Relaxed structures: Fm-3m PbS(110) on Pm-3m BaZrO3(110)

1 cell of PbS(110) on 1 of BaZrO3(110), with [1-10] along [001]; the film is strained by −0.2% and −0.2% in the plane and +0.3% along its normal. The learned potential PET-MAD placed the film on the substrate, for up to three pairs of terminations. DFT then relaxed up to 6 Å on each side of the interface, with the rest of the substrate held and the rest of the film rigid, and the same atoms of each slab alone.

The interface (7 Ba, 21 O, 11 Pb, 11 S and 7 Zr atoms), relaxed in r2SCAN+rVV10:
57
Lattice="4.1947 0 0 0 5.9322 0 0 0 56" pbc="T T F"
O 2.1 4.788 6.613
Ba 0.002 0.053 7.607
O 0.003 2.798 7.555
Zr 2.099 3.191 7.68
O 2.098 1.334 9.001
O 2.096 4.259 9.327
Zr 2.097 0.036 10.611
O 0.001 5.914 10.609
Ba 0.001 2.973 10.657
O 2.097 1.483 12.109
O 2.097 4.449 12.109
Ba 0 0 13.592
O 0 2.966 13.592
Zr 2.097 2.966 13.592
O 2.097 1.483 15.075
O 2.097 4.449 15.075
O 0 0 16.558
Zr 2.097 0 16.558
Ba 0 2.966 16.558
O 2.097 1.483 18.041
O 2.097 4.449 18.041
Ba 0 0 19.524
O 0 2.966 19.524
Zr 2.097 2.966 19.524
O 2.097 1.483 21.007
O 2.097 4.449 21.007
O 0.001 0.009 22.493
Zr 2.099 0.009 22.497
Ba 4.193 2.98 22.466
O 2.108 4.288 23.814
O 2.092 1.319 24.125
O 0.003 2.906 25.33
Zr 2.078 3.062 25.401
Ba 0.018 0.087 25.502
O 2.031 4.674 26.598
S 2.526 1.649 27.894
Pb 3.189 4.216 28.466
Pb 1.161 1.384 30.363
S 1.341 4.366 30.558
S 3.156 1.412 32.467
Pb 3.283 4.36 32.584
Pb 1.233 1.403 34.681
S 1.233 4.369 34.681
S 3.33 1.403 36.789
Pb 3.33 4.369 36.789
Pb 1.233 1.403 38.896
S 1.233 4.369 38.896
S 3.33 1.403 41.004
Pb 3.33 4.369 41.004
Pb 1.233 1.403 43.111
S 1.233 4.369 43.111
S 3.333 1.308 45.108
Pb 3.328 4.449 45.138
Pb 1.233 1.441 47.441
S 1.232 4.395 47.513
S 3.331 1.313 49.287
Pb 3.331 4.584 49.366

The strained slab of Fm-3m PbS(110) alone (11 Pb and 11 S atoms), relaxed in r2SCAN+rVV10:
22
Lattice="4.1947 0 0 0 5.9322 0 0 0 34.56" pbc="T T F"
Pb 3.342 4.111 6.835
S 3.341 1.443 6.887
Pb 1.243 1.302 8.736
S 1.245 4.292 8.675
Pb 3.339 4.267 11.041
S 3.341 1.51 11.056
Pb 1.244 1.395 13.067
S 1.244 4.362 13.067
S 3.341 1.395 15.174
Pb 3.341 4.362 15.174
Pb 1.244 1.395 17.282
S 1.244 4.362 17.282
S 3.341 1.395 19.389
Pb 3.341 4.362 19.389
Pb 1.244 1.395 21.497
S 1.244 4.362 21.497
S 3.344 1.301 23.493
Pb 3.339 4.442 23.524
Pb 1.243 1.434 25.826
S 1.243 4.388 25.898
S 3.341 1.305 27.672
Pb 3.342 4.577 27.752
